Relaxed point defects in Y3ONS2 (C2/m)

Each is one defect in a periodic cell, named by the atoms that it adds and removes. Nearby atoms may have rearranged, and its site needn't be the most stable one. Unless it was free, the lattice is the bulk crystal's, which may come from another functional.

One O vacancy (N8O7S16Y24, charge +2), loosely relaxed in r2SCAN:
55
Lattice="-7.5664 5.7383 -0.0171 -1.5978 3.8255 9.3859 7.5664 9.5639 0.0171" pbc="T T T"
Y -1.754 5.74 0.519
Y 5.793 7.645 0.526
Y -1.753 9.571 0.526
Y -1.932 1.913 0.658
O 0.286 1.902 1.019
O 0.379 5.722 1.283
O 0.381 9.577 1.329
O 0.363 13.407 1.293
S -4.547 5.739 1.438
S 2.997 7.653 1.404
S -4.548 9.542 1.422
S 2.975 11.496 1.491
N -1.758 7.641 1.824
N -1.775 11.49 1.814
N -1.785 3.822 1.878
N 5.769 9.571 1.886
Y 0.363 3.816 2.404
Y 0.341 15.307 2.42
Y 0.364 7.648 2.465
Y 0.33 11.483 2.491
Y -3.534 3.854 3.14
Y -3.484 7.644 3.092
Y 4.001 9.522 3.117
Y -3.532 11.501 3.055
S 1.288 5.711 4.401
S -6.305 7.658 4.36
S 1.303 13.408 4.421
S 1.221 9.556 4.46
S -2.918 9.618 4.944
S 4.662 11.418 4.97
S -2.947 13.379 4.989
S -2.836 5.749 5.103
Y 1.865 7.634 6.305
Y -5.686 9.561 6.272
Y 1.932 11.472 6.32
Y 1.933 15.31 6.297
Y -1.924 3.582 6.77
Y -1.953 7.894 6.774
Y -1.914 11.541 6.906
Y -1.931 15.239 6.916
N 0.061 7.536 7.592
N -7.461 9.622 7.575
N 0.207 11.508 7.587
N 0.207 15.301 7.582
S -4.471 7.619 7.949
S -4.577 11.461 7.924
S 2.949 9.535 7.96
S 3.145 13.463 7.965
O -1.949 9.634 8.051
O -1.951 13.39 8.106
O -1.954 17.146 8.057
Y 0.178 9.57 8.876
Y -7.17 11.467 8.929
Y 0.184 13.402 8.909
Y 0.165 17.197 8.898

One O vacancy (N8O7S16Y24, charge +1, atomic moments summing to 0.5 μB), relaxed in r2SCAN:
55
Lattice="-7.5664 5.7383 -0.0171 -1.5978 3.8255 9.3859 7.5664 9.5639 0.0171" pbc="T T T"
Y -1.761 5.74 0.52
Y 5.796 7.648 0.533
Y -1.758 9.565 0.523
Y -1.85 1.915 0.584
O 0.341 1.908 1.149
O 0.382 5.731 1.292
O 0.385 9.571 1.314
O 0.374 13.4 1.297
S -4.545 5.738 1.43
S 3.007 7.65 1.421
S -4.546 9.553 1.421
S 2.998 11.488 1.457
N -1.765 3.823 1.847
N -1.75 7.646 1.827
N -1.759 11.482 1.82
N 5.795 9.571 1.858
Y 0.372 3.818 2.428
Y 0.361 15.308 2.435
Y 0.374 7.65 2.467
Y 0.357 11.478 2.477
Y -3.516 3.836 3.109
Y -3.49 7.648 3.089
Y 4.035 9.549 3.101
Y -3.515 11.487 3.064
S 1.294 5.72 4.405
S -6.283 7.655 4.372
S 1.27 9.561 4.435
S 1.302 13.399 4.412
S -2.878 5.742 5.045
S -2.909 9.592 4.962
S 4.67 11.449 4.98
S -2.926 13.385 4.982
Y 1.88 7.639 6.308
Y -5.679 9.56 6.287
Y 1.921 11.479 6.318
Y 1.916 15.303 6.304
Y -1.957 3.683 6.837
Y -1.967 7.79 6.839
Y -1.942 11.508 6.913
Y -1.953 15.269 6.917
N 0.1 7.587 7.58
N -7.45 9.604 7.566
N 0.18 11.487 7.575
N 0.176 15.299 7.575
S -4.55 7.632 7.948
S -4.595 11.468 7.936
S 2.951 9.547 7.963
S 3.043 13.428 7.97
O -1.968 9.598 8.068
O -1.965 13.386 8.093
O -1.97 17.176 8.072
Y 0.172 9.563 8.873
Y -7.258 11.472 8.899
Y 0.181 13.394 8.888
Y 0.168 17.207 8.882

One N vacancy (N7O8S16Y24, charge +3), loosely relaxed in r2SCAN:
55
Lattice="-7.5664 5.7383 -0.0171 -1.5978 3.8255 9.3859 7.5664 9.5639 0.0171" pbc="T T T"
Y -1.766 1.9 0.481
Y -1.779 5.757 0.512
Y -1.735 9.577 0.511
Y -1.745 13.374 0.531
O 0.356 1.916 1.316
O 0.341 5.73 1.324
O 0.378 9.516 1.321
S 2.937 11.472 1.298
O 0.366 13.447 1.341
S 2.993 7.599 1.445
S -4.572 9.578 1.419
S -4.587 5.782 1.458
N -1.791 3.811 1.78
N -1.77 7.669 1.809
N 5.758 9.562 1.816
N -1.747 11.481 1.813
Y 0.329 3.826 2.477
Y 0.328 7.615 2.519
Y 0.357 11.466 2.476
Y 0.288 15.344 2.52
Y -3.522 3.804 2.998
Y -3.501 7.708 3.042
Y 4.008 9.546 3.065
Y -3.511 11.463 3.082
S 1.275 5.705 4.432
S 1.268 9.575 4.413
S -6.33 7.611 4.501
S 1.22 13.433 4.483
S -2.753 5.718 4.879
S -2.903 9.566 4.992
S 4.593 11.496 4.964
S -2.936 13.392 4.963
Y -5.136 5.714 5.969
Y 1.872 7.633 6.284
Y -5.625 9.585 6.315
Y 1.844 11.469 6.297
Y -2.291 15.312 6.829
Y -1.874 3.795 6.912
Y -1.938 7.668 6.917
Y -1.961 11.485 6.916
N 0.151 7.654 7.57
N -7.371 9.596 7.616
N 0.14 11.44 7.628
S -4.732 7.535 7.899
S 2.9 13.423 7.906
O -1.991 5.712 8.042
S 2.933 9.573 7.983
S -4.556 11.527 7.962
O -1.751 13.596 8.025
O -1.776 17.065 8.032
O -2.017 9.545 8.079
Y 0.163 5.786 8.903
Y 0.128 9.522 8.908
Y 0.225 13.165 9.039
Y 0.224 17.442 9.056

One N vacancy (N7O8S16Y24, charge +1), relaxed in r2SCAN:
55
Lattice="-7.5664 5.7383 -0.0171 -1.5978 3.8255 9.3859 7.5664 9.5639 0.0171" pbc="T T T"
Y -1.769 1.913 0.503
Y -1.774 5.742 0.514
Y -1.755 9.566 0.512
Y -1.76 13.385 0.516
O 0.374 1.92 1.307
O 0.369 5.735 1.306
O 0.38 9.545 1.306
O 0.373 13.41 1.313
S -4.568 5.746 1.422
S 3.006 7.637 1.431
S -4.56 9.567 1.416
S 2.992 11.475 1.382
N -1.768 3.826 1.812
N -1.761 7.655 1.82
N 5.796 9.565 1.823
N -1.751 11.476 1.815
Y 0.356 3.829 2.465
Y 0.358 7.636 2.479
Y 0.369 11.469 2.459
Y 0.342 15.32 2.475
Y -3.522 3.818 3.044
Y -3.507 7.665 3.063
Y 4.039 9.565 3.07
Y -3.505 11.475 3.074
S 1.282 5.728 4.419
S -6.284 7.64 4.42
S 1.285 9.569 4.41
S 1.279 13.398 4.422
S -2.911 5.728 4.98
S -2.899 9.566 4.978
S 4.653 11.476 4.982
S -2.906 13.398 4.967
Y 2.091 15.294 6.162
Y 1.895 7.646 6.302
Y -5.654 9.573 6.304
Y 1.892 11.472 6.305
Y -1.951 3.813 6.923
Y -1.966 7.657 6.922
Y -1.967 11.48 6.919
Y -2.077 15.301 6.887
N 0.153 7.653 7.565
N -7.404 9.57 7.57
N 0.154 11.465 7.583
S -4.652 7.61 7.931
S 2.935 13.408 7.946
S 2.961 9.567 7.968
S -4.592 11.493 7.955
O -1.982 5.731 8.075
O -1.992 9.561 8.08
O -1.906 13.456 8.063
O -1.912 17.151 8.066
Y 0.164 5.754 8.88
Y 0.155 9.549 8.881
Y 0.188 13.283 8.941
Y 0.184 17.317 8.948

One N vacancy (N7O8S16Y24, charge +2, atomic moments summing to 0.4 μB), relaxed in r2SCAN:
55
Lattice="-7.5664 5.7383 -0.0171 -1.5978 3.8255 9.3859 7.5664 9.5639 0.0171" pbc="T T T"
Y -1.765 1.909 0.497
Y -1.775 5.748 0.514
Y -1.749 9.569 0.511
Y -1.752 13.38 0.52
O 0.367 1.919 1.312
O 0.359 5.733 1.313
O 0.381 9.533 1.307
S 2.97 11.472 1.347
O 0.375 13.424 1.321
S -4.578 5.757 1.43
S 3 7.627 1.432
S -4.565 9.571 1.413
N -1.777 3.821 1.804
N -1.766 7.66 1.818
N 5.783 9.562 1.822
N -1.749 11.478 1.814
Y 0.347 3.829 2.471
Y 0.345 7.628 2.494
Y 0.364 11.466 2.467
Y 0.323 15.329 2.493
Y -3.525 3.811 3.025
Y -3.509 7.685 3.054
Y 4.029 9.562 3.07
Y -3.509 11.463 3.074
S 1.274 5.722 4.426
S 1.277 9.57 4.41
S 1.254 13.409 4.449
S -6.307 7.63 4.456
S -2.87 5.723 4.946
S -2.901 9.568 4.984
S 4.629 11.486 4.977
S -2.92 13.394 4.962
Y 2.231 15.29 6.096
Y 1.886 7.64 6.295
Y -5.639 9.583 6.307
Y 1.876 11.465 6.3
Y -1.922 3.808 6.921
Y -1.952 7.663 6.921
Y -1.968 11.48 6.919
Y -2.171 15.303 6.856
N 0.154 7.654 7.569
N -7.39 9.575 7.59
N 0.15 11.459 7.603
S -4.674 7.589 7.922
S 2.928 13.408 7.931
S 2.958 9.568 7.969
S -4.577 11.507 7.96
O -1.851 13.509 8.048
O -1.983 5.724 8.063
O -1.999 9.556 8.08
O -1.862 17.117 8.053
Y 0.165 5.765 8.89
Y 0.146 9.539 8.893
Y 0.203 13.239 8.975
Y 0.204 17.365 8.987

One S vacancy (N8O8S15Y24, charge +2), loosely relaxed in r2SCAN:
55
Lattice="-7.5664 5.7383 -0.0171 -1.5978 3.8255 9.3859 7.5664 9.5639 0.0171" pbc="T T T"
Y -1.794 1.921 0.497
Y -1.652 5.729 0.487
Y 5.784 7.66 0.507
Y -1.776 9.556 0.516
O 0.426 1.825 1.314
O 0.412 5.722 1.286
O 0.365 9.556 1.317
O 0.436 13.511 1.304
S 2.991 7.639 1.403
S -4.552 9.5 1.414
S 2.999 11.554 1.426
N -1.77 3.85 1.822
N -1.805 7.584 1.832
N 5.729 9.579 1.834
N -1.746 11.504 1.791
Y 0.401 3.811 2.464
Y 0.361 7.643 2.472
Y 0.373 11.493 2.452
Y 0.181 15.308 2.543
Y -3.505 11.491 3.045
Y 3.969 9.548 3.075
Y -3.422 3.72 3.202
Y -3.444 7.77 3.215
S 1.427 13.416 4.348
S 1.3 5.712 4.408
S -6.164 7.639 4.351
S 1.296 9.574 4.396
S -2.893 13.394 4.944
S -2.909 5.736 4.954
S -2.846 9.605 4.978
S 4.776 11.438 4.973
Y 1.914 7.648 6.286
Y -5.671 9.561 6.33
Y 1.905 11.476 6.303
Y 1.92 15.304 6.306
Y -1.974 7.677 6.905
Y -1.962 11.495 6.916
Y -1.992 15.258 6.909
Y -1.976 3.824 6.952
N 0.148 7.656 7.529
N 0.162 11.492 7.542
N 0.143 15.276 7.529
N -7.414 9.563 7.618
S -4.633 7.673 8.002
S 2.948 9.56 7.957
S -4.637 11.452 7.995
S 2.962 13.395 7.968
O -2.004 5.769 8.07
O -1.958 9.574 8.061
O -1.999 13.373 8.095
O -1.999 17.184 8.066
Y 0.115 5.805 8.812
Y 0.191 9.576 8.836
Y 0.109 17.146 8.805
Y 0.154 13.378 8.866

One S vacancy (N8O8S15Y24, charge +1, atomic moments summing to 0.4 μB), relaxed in r2SCAN:
55
Lattice="-7.5664 5.7383 -0.0171 -1.5978 3.8255 9.3859 7.5664 9.5639 0.0171" pbc="T T T"
Y -1.776 1.917 0.514
Y -1.702 5.735 0.501
Y 5.798 7.658 0.523
Y -1.769 9.559 0.516
O 0.425 1.868 1.304
O 0.397 5.732 1.292
O 0.376 9.56 1.306
O 0.428 13.456 1.295
S 3.005 7.65 1.422
S -4.554 9.525 1.413
S 3.009 11.521 1.421
N -1.761 3.84 1.818
N -1.779 7.617 1.823
N 5.792 9.573 1.85
N -1.741 11.495 1.806
Y 0.387 3.819 2.465
Y 0.366 7.648 2.469
Y 0.382 11.485 2.454
Y 0.303 15.306 2.495
Y -3.477 3.798 3.127
Y -3.489 7.678 3.129
Y 4.026 9.571 3.09
Y -3.501 11.479 3.057
S 1.301 5.723 4.406
S -6.227 7.646 4.385
S 1.301 9.569 4.403
S 1.347 13.4 4.382
S -2.898 5.736 4.975
S -2.886 9.57 4.965
S 4.7 11.478 4.982
S -2.901 13.389 4.956
Y 1.912 7.645 6.295
Y -5.67 9.566 6.318
Y 1.911 11.481 6.304
Y 1.916 15.293 6.306
Y -1.978 3.826 6.938
Y -1.978 7.663 6.907
Y -1.97 11.482 6.912
Y -1.986 15.28 6.908
N 0.148 7.656 7.537
N 0.156 11.481 7.547
N 0.146 15.284 7.536
N -7.415 9.564 7.598
S -4.628 7.664 7.983
S 2.951 9.561 7.96
S -4.625 11.462 7.98
S 2.961 13.392 7.979
O -1.994 5.758 8.081
O -1.97 9.568 8.069
O -1.992 13.378 8.084
O -1.991 17.194 8.072
Y 0.141 5.786 8.831
Y 0.137 17.164 8.826
Y 0.18 9.572 8.85
Y 0.159 13.379 8.862

One Y vacancy (N8O8S16Y23, charge -3), loosely relaxed in r2SCAN:
55
Lattice="-7.5664 5.7383 -0.0171 -1.5978 3.8255 9.3859 7.5664 9.5639 0.0171" pbc="T T T"
Y -1.797 1.907 0.493
Y -1.784 5.706 0.491
Y 5.797 7.696 0.518
Y -1.765 9.557 0.518
O 0.379 1.901 1.252
O 0.382 5.745 1.283
O 0.382 9.542 1.322
O 0.38 13.423 1.277
S -4.545 5.748 1.43
S -4.547 9.564 1.39
S 3.004 7.641 1.466
S 3.04 11.477 1.478
N -1.757 3.809 1.823
N -1.776 7.656 1.797
N -1.745 11.485 1.815
N 5.82 9.574 1.894
Y 0.404 11.515 2.433
Y 0.375 3.798 2.452
Y 0.34 7.638 2.47
Y 0.393 15.306 2.498
Y -3.495 3.854 3.115
Y -3.51 7.625 3.102
Y 4.063 9.568 3.112
Y -3.489 11.476 3.061
S -6.252 7.681 4.308
S 1.319 13.358 4.34
S 1.413 5.727 4.388
S 1.316 9.567 4.415
S -2.496 5.755 4.823
S -2.893 9.564 4.966
S 4.664 11.478 4.996
S -2.899 13.378 4.975
Y 1.886 7.653 6.302
Y -5.678 9.422 6.282
Y 1.917 11.617 6.311
Y -2.03 3.844 6.909
Y -2.038 7.625 6.917
Y -1.967 11.475 6.918
Y -1.959 15.302 6.981
N 0.122 7.644 7.541
N -7.445 9.571 7.492
N 0.152 11.471 7.529
N -0.051 15.292 7.835
S -4.648 11.454 7.913
S -4.585 7.678 8.018
S 2.931 9.566 7.959
O -2.001 5.739 8.069
O -1.978 9.573 8.068
O -2.049 13.303 8.096
S 2.966 13.38 8.057
O -2.034 17.274 8.072
Y 0.148 5.713 8.823
Y 0.157 9.574 8.829
Y 0.16 17.174 8.833
Y 0.176 13.434 8.86

One Y vacancy (N8O8S16Y23, charge -2, atomic moments summing to 0.7 μB), loosely relaxed in r2SCAN:
55
Lattice="-7.5664 5.7383 -0.0171 -1.5978 3.8255 9.3859 7.5664 9.5639 0.0171" pbc="T T T"
Y -1.801 1.909 0.499
Y -1.79 5.713 0.5
Y 5.805 7.678 0.519
Y -1.766 9.565 0.514
O 0.37 1.907 1.261
O 0.372 5.744 1.29
O 0.389 9.538 1.305
O 0.389 13.422 1.269
S -4.552 5.751 1.437
S -4.552 9.565 1.388
S 3.003 7.634 1.456
S 3.019 11.476 1.459
N -1.766 3.809 1.825
N -1.776 7.666 1.802
N -1.745 11.483 1.816
N 5.813 9.564 1.885
Y 0.398 11.507 2.45
Y 0.366 3.801 2.464
Y 0.334 7.63 2.48
Y 0.384 15.315 2.51
Y -3.502 3.844 3.115
Y -3.513 7.644 3.105
Y 4.05 9.573 3.096
Y -3.501 11.46 3.065
S -6.271 7.694 4.317
S 1.291 13.343 4.34
S 1.396 5.733 4.393
S 1.293 9.57 4.418
S -2.477 5.746 4.813
S -2.885 9.567 4.976
S 4.645 11.472 5.007
S -2.899 13.388 4.97
Y 1.878 7.648 6.299
Y -5.67 9.44 6.274
Y 1.902 11.604 6.302
Y -2.019 3.843 6.915
Y -2.043 7.623 6.919
Y -1.978 11.481 6.928
Y -1.996 15.302 6.891
N 0.117 7.645 7.544
N -7.439 9.568 7.525
N 0.143 11.476 7.56
N 0.042 15.295 7.735
S 2.947 9.568 7.938
S -4.629 11.47 7.926
S -4.609 7.674 8.018
S 2.968 13.363 8.048
O -2.003 5.732 8.071
O -1.986 9.576 8.072
O -1.989 13.392 8.083
O -1.978 17.189 8.064
Y 0.147 5.733 8.841
Y 0.15 9.556 8.845
Y 0.201 13.351 8.9
Y 0.194 17.257 8.873

One interstitial O atom (N8O9S16Y24, charge -2), loosely relaxed in r2SCAN:
57
Lattice="-7.5664 5.7383 -0.0171 -1.5978 3.8255 9.3859 7.5664 9.5639 0.0171" pbc="T T T"
Y -1.736 13.352 0.439
Y -1.784 1.91 0.501
Y -1.772 5.74 0.543
Y -1.724 9.585 0.473
O 0.389 5.737 1.31
O 0.399 9.567 1.274
O 0.374 13.346 1.31
O 0.345 1.936 1.352
S -4.587 5.761 1.434
S -4.559 9.555 1.393
S 3.041 7.659 1.457
S 3.042 11.44 1.471
N 5.81 9.532 1.61
N -1.777 3.843 1.844
N -1.728 7.672 1.809
N -1.751 11.454 1.824
Y 0.406 7.663 2.449
Y 0.346 3.823 2.476
Y 0.392 11.467 2.46
Y 0.176 15.291 2.668
Y -3.527 11.453 3.037
Y -3.572 3.848 3.06
Y -3.491 7.658 3.063
Y 4.45 9.547 3.279
S 1.194 5.725 4.432
S -6.121 7.739 4.396
S 1.26 9.532 4.439
S 1.349 13.317 4.405
O -1.209 15.3 4.383
S -2.875 5.784 4.972
S -2.87 9.541 4.979
S 4.443 11.675 5.079
S -3.17 13.172 5.065
Y 1.867 7.625 6.323
Y -5.664 9.595 6.325
Y 1.895 11.459 6.309
Y 1.919 15.298 6.259
Y -1.802 15.298 6.585
Y -1.987 3.825 6.932
Y -1.975 7.654 6.945
Y -1.987 11.472 6.944
N 0.214 15.309 7.54
N 0.13 7.637 7.613
N -7.417 9.567 7.565
N 0.141 11.467 7.585
S 2.978 9.539 7.919
S 2.935 13.397 7.945
S -4.616 7.661 7.955
S -4.625 11.473 8.013
O -1.948 13.411 8.021
O -1.95 17.186 8.009
O -1.996 5.739 8.094
O -1.994 9.556 8.109
Y 0.174 13.411 8.85
Y 0.125 5.719 8.925
Y 0.175 9.568 8.882
Y 0.135 17.195 8.878

One interstitial O atom (N8O9S16Y24, charge -1, atomic moments summing to 0.8 μB), loosely relaxed in r2SCAN:
57
Lattice="-7.5664 5.7383 -0.0171 -1.5978 3.8255 9.3859 7.5664 9.5639 0.0171" pbc="T T T"
Y -1.748 13.356 0.448
Y -1.79 1.916 0.491
Y -1.766 5.746 0.531
Y -1.732 9.57 0.482
O 0.39 5.737 1.308
O 0.397 9.566 1.281
O 0.362 13.375 1.325
O 0.336 1.921 1.351
S -4.597 5.764 1.435
S 3.035 7.655 1.449
S -4.566 9.546 1.393
S 3.027 11.447 1.464
N 5.785 9.542 1.655
N -1.773 3.844 1.829
N -1.735 7.665 1.814
N -1.75 11.454 1.813
Y 0.351 3.825 2.475
Y 0.396 7.657 2.454
Y 0.383 11.469 2.461
Y 0.188 15.307 2.619
Y -3.559 3.86 3.031
Y -3.521 11.44 3.029
Y -3.494 7.656 3.068
Y 4.293 9.542 3.207
S 1.241 5.729 4.428
S -6.167 7.705 4.399
S 1.322 9.54 4.41
S 1.316 13.351 4.423
O -1.339 15.359 4.446
S -2.894 5.759 4.971
S -2.877 9.544 4.975
S 4.556 11.636 5.019
S -3.072 13.201 5.024
Y 1.882 7.635 6.322
Y -5.656 9.579 6.318
Y 1.896 11.45 6.316
Y 1.918 15.306 6.297
Y -1.858 15.29 6.721
Y -1.959 3.839 6.931
Y -1.97 7.65 6.932
Y -1.971 11.456 6.937
N 0.145 7.637 7.595
N -7.406 9.568 7.568
N 0.159 11.458 7.574
N 0.198 15.306 7.569
S 2.992 9.543 7.927
S 2.954 13.384 7.935
S -4.608 7.66 7.961
S -4.61 11.473 7.987
O -1.947 13.389 8.037
O -1.952 17.198 8.029
O -1.985 5.74 8.095
O -1.979 9.55 8.102
Y 0.179 9.557 8.881
Y -7.427 11.459 8.902
Y 0.179 13.4 8.86
Y 0.147 17.207 8.89

One interstitial N atom (N9O8S16Y24, charge +1), loosely relaxed in r2SCAN:
57
Lattice="-7.5664 5.7383 -0.0171 -1.5978 3.8255 9.3859 7.5664 9.5639 0.0171" pbc="T T T"
Y -1.74 2.013 0.382
Y -1.717 5.75 0.442
Y -1.732 9.545 0.44
Y -1.749 13.281 0.371
O 0.376 1.884 1.229
O 0.421 5.733 1.245
O 0.365 13.409 1.224
S -4.46 5.731 1.322
S -4.531 9.547 1.343
O 0.414 9.58 1.256
S 3.055 7.67 1.38
S 3.047 11.479 1.381
N -1.715 3.811 1.732
N -1.741 11.485 1.732
N -1.717 7.651 1.752
N 5.821 9.567 1.975
Y 0.411 3.821 2.402
Y 0.387 7.64 2.397
Y 0.376 11.489 2.404
Y 0.607 15.302 2.384
Y -3.458 3.828 3.025
Y -3.453 7.659 3.026
Y -3.504 11.468 3.003
Y 3.792 9.571 3.204
N -1.546 15.296 3.202
S 1.307 5.728 4.349
S -6.163 7.656 4.317
S 1.384 13.382 4.335
S 1.236 9.565 4.4
S -2.842 5.732 4.911
S -2.849 9.584 4.903
S 4.579 11.529 4.986
S -3.005 13.327 4.954
Y -5.63 9.564 6.227
Y 1.957 15.295 6.234
Y 1.93 7.618 6.264
Y 1.934 11.499 6.273
Y -1.919 7.667 6.834
Y -1.908 15.28 6.789
Y -1.944 3.824 6.858
Y -1.942 11.476 6.871
N 0.185 7.648 7.516
N -7.389 9.549 7.483
N 0.187 11.49 7.519
N 0.204 15.293 7.476
S -4.567 7.645 7.892
S 2.999 9.558 7.904
S -4.584 11.462 7.902
O -1.958 5.756 8.012
O -1.944 9.561 8.015
O -1.951 13.407 8.011
S 3.014 13.403 8.001
O -1.957 17.167 8.002
Y 0.197 5.737 8.796
Y 0.196 9.567 8.811
Y 0.182 13.397 8.814
Y 0.189 17.197 8.784

One interstitial N atom (N9O8S16Y24, charge +3), loosely relaxed in r2SCAN:
57
Lattice="-7.5664 5.7383 -0.0171 -1.5978 3.8255 9.3859 7.5664 9.5639 0.0171" pbc="T T T"
Y -1.809 2.076 0.311
Y 5.729 7.481 0.312
Y -1.744 5.753 0.422
Y -1.799 9.537 0.434
O 0.241 13.507 1.25
O 0.251 1.748 1.255
S -4.452 5.716 1.294
O 0.385 5.744 1.253
S -4.607 9.524 1.348
O 0.352 9.598 1.301
S 3.049 7.752 1.434
S 3.018 11.444 1.436
N -1.745 3.81 1.713
N -1.778 7.645 1.741
N -1.829 11.491 1.708
N 5.655 9.571 2.141
Y 0.367 3.805 2.401
Y 0.293 7.627 2.414
Y 0.243 11.523 2.414
Y 0.815 15.291 2.423
Y -3.455 3.813 3.028
Y -3.482 7.672 3.043
Y -3.588 11.467 3.001
N -1.576 15.294 3.223
Y 3.331 9.581 3.367
S 1.256 5.726 4.345
S -6.239 7.63 4.325
S 1.324 13.381 4.356
S 0.984 9.591 4.501
S -2.893 5.718 4.908
S -2.926 9.6 4.9
S 4.537 11.429 4.933
S -3.052 13.426 4.891
Y -5.674 9.565 6.221
Y 1.85 7.595 6.296
Y 1.853 11.523 6.345
Y 1.921 15.294 6.272
Y -1.981 3.833 6.849
Y -1.959 7.679 6.811
Y -1.941 15.26 6.819
Y -1.977 11.471 6.863
N 0.129 7.636 7.538
N -7.438 9.548 7.483
N 0.166 15.292 7.512
N 0.131 11.499 7.574
S -4.612 7.664 7.887
S 2.938 9.545 7.892
S -4.625 11.46 7.895
O -2.003 5.764 7.996
O -1.98 9.568 8.003
O -2.004 13.394 8.022
S 2.98 13.397 8.039
O -2.004 17.159 7.985
Y 0.129 5.724 8.797
Y 0.142 9.55 8.823
Y 0.127 17.212 8.773
Y 0.12 13.406 8.852

One interstitial N atom (N9O8S16Y24, charge -1), loosely relaxed in r2SCAN:
57
Lattice="-7.5664 5.7383 -0.0171 -1.5978 3.8255 9.3859 7.5664 9.5639 0.0171" pbc="T T T"
Y -1.747 1.902 0.478
Y -1.729 5.741 0.454
Y -1.736 9.55 0.45
Y -1.75 13.395 0.495
O 0.403 1.906 1.257
O 0.399 5.741 1.268
O 0.437 9.558 1.283
O 0.392 13.391 1.282
S -4.536 5.73 1.374
S 3.025 7.647 1.423
S -4.536 9.558 1.376
S 3.027 11.472 1.403
N -1.732 3.825 1.772
N -1.741 7.648 1.757
N 5.799 9.573 1.829
N -1.728 11.459 1.765
Y 0.387 3.823 2.416
Y 0.359 15.3 2.434
Y 0.373 7.677 2.455
Y 0.386 11.439 2.457
Y -3.476 3.823 3.029
Y -3.488 7.644 3.015
Y -3.47 11.467 3.025
Y 3.996 9.563 3.127
S 1.314 5.747 4.366
S -6.26 7.645 4.361
S 1.347 13.378 4.372
S 0.092 9.559 4.603
N 1.892 9.55 4.57
S -2.86 5.74 4.922
S -2.813 13.365 4.921
S -3.076 9.549 4.953
S 4.738 11.49 4.956
Y 1.917 7.756 6.166
Y 1.913 11.342 6.155
Y -5.654 9.575 6.268
Y 1.943 15.292 6.282
Y -1.876 7.675 6.845
Y -1.875 11.442 6.837
Y -1.954 3.823 6.896
Y -1.937 15.288 6.894
N -7.401 9.553 7.526
N 0.189 15.293 7.522
N 0.213 7.655 7.553
N 0.216 11.462 7.555
S -4.574 7.651 7.899
S -4.568 11.5 7.864
S 2.983 13.354 7.907
O -1.951 5.753 8.03
O -1.937 9.557 8.028
S 3.007 9.558 7.952
O -1.929 13.361 8.04
O -1.951 17.202 8.058
Y 0.205 5.751 8.817
Y 0.212 9.563 8.846
Y 0.215 13.362 8.825
Y 0.186 17.203 8.841

One interstitial N atom (N9O8S16Y24, charge -3), loosely relaxed in r2SCAN:
57
Lattice="-7.5664 5.7383 -0.0171 -1.5978 3.8255 9.3859 7.5664 9.5639 0.0171" pbc="T T T"
Y -1.726 13.359 0.446
Y -1.786 1.903 0.495
Y -1.779 5.735 0.542
Y -1.723 9.58 0.483
O 0.357 1.969 1.323
O 0.389 5.736 1.303
O 0.402 9.558 1.286
O 0.385 13.309 1.3
S -4.573 5.763 1.426
S 3.041 7.652 1.445
S -4.55 9.561 1.386
S 3.056 11.43 1.474
N 5.845 9.533 1.574
N -1.777 3.846 1.84
N -1.717 7.665 1.806
N -1.752 11.447 1.834
Y 0.344 3.821 2.467
Y 0.417 7.659 2.451
Y 0.4 11.461 2.46
Y 0.205 15.294 2.681
Y -3.53 11.465 3.035
Y -3.574 3.831 3.06
Y -3.482 7.66 3.063
Y 4.584 9.541 3.347
S 1.179 5.725 4.434
S -6.056 7.796 4.351
S 1.399 13.262 4.368
S 1.211 9.524 4.458
N -1.101 15.301 4.451
S -2.91 5.79 4.967
S -2.858 9.549 4.973
S 4.434 11.696 5.099
S -3.201 13.142 5.088
Y 1.753 15.305 6.186
Y 1.86 7.633 6.316
Y -5.663 9.592 6.328
Y 1.905 11.457 6.31
Y -1.823 15.301 6.582
Y -2.005 3.83 6.935
Y -1.992 7.652 6.939
Y -1.986 11.473 6.948
N 0.12 7.64 7.607
N -7.421 9.577 7.554
N 0.142 11.461 7.582
N 0.177 15.309 7.603
S -4.636 7.645 7.926
S 2.968 9.533 7.93
S 2.898 13.43 7.912
S -4.634 11.473 8.015
O -1.963 17.231 8.03
O -2.002 5.747 8.084
O -2.004 9.552 8.108
O -1.958 13.374 8.052
Y 0.12 5.726 8.915
Y 0.174 9.57 8.877
Y 0.174 13.407 8.865
Y 0.131 17.197 8.887

One interstitial N atom (N9O8S16Y24, charge +2, atomic moments summing to 0.7 μB), loosely relaxed in r2SCAN:
57
Lattice="-7.5664 5.7383 -0.0171 -1.5978 3.8255 9.3859 7.5664 9.5639 0.0171" pbc="T T T"
Y -1.747 2.055 0.333
Y -1.761 13.239 0.319
Y -1.701 5.75 0.431
Y -1.734 9.543 0.436
O 0.349 1.819 1.24
O 0.434 5.738 1.246
O 0.342 13.461 1.233
S -4.43 5.724 1.303
S -4.538 9.537 1.348
O 0.414 9.586 1.271
S 3.08 7.707 1.401
S 3.06 11.466 1.41
N -1.7 3.81 1.717
N -1.715 7.648 1.741
N -1.754 11.49 1.714
N 5.776 9.572 1.974
Y 0.419 3.813 2.398
Y 0.372 7.633 2.404
Y 0.343 11.506 2.396
Y 0.752 15.298 2.409
Y -3.423 3.828 3.024
Y -3.433 7.658 3.028
Y -3.51 11.469 3.001
N 6.008 9.56 3.148
Y 3.607 9.573 3.287
S 1.316 5.725 4.343
S -6.169 7.64 4.32
S 1.385 13.382 4.339
S 1.176 9.582 4.441
S -2.84 5.729 4.907
S -2.858 9.586 4.896
S -3.006 13.371 4.932
S 4.573 11.485 4.969
Y -5.624 9.567 6.223
Y 1.921 7.6 6.278
Y 1.923 11.52 6.311
Y 1.973 15.291 6.255
Y -1.934 3.831 6.849
Y -1.91 7.675 6.819
Y -1.893 15.267 6.808
Y -1.932 11.472 6.861
N 0.187 7.642 7.522
N -7.384 9.55 7.479
N 0.186 11.492 7.545
N 0.217 15.294 7.492
S -4.56 7.66 7.886
S 2.997 9.551 7.892
S -4.574 11.458 7.899
O -1.948 5.763 8.001
O -1.933 9.564 8.007
O -1.946 13.396 8.015
S 3.029 13.398 8.015
O -1.947 17.165 7.989
Y 0.195 5.731 8.794
Y 0.199 9.556 8.814
Y 0.186 13.402 8.828
Y 0.191 17.206 8.775
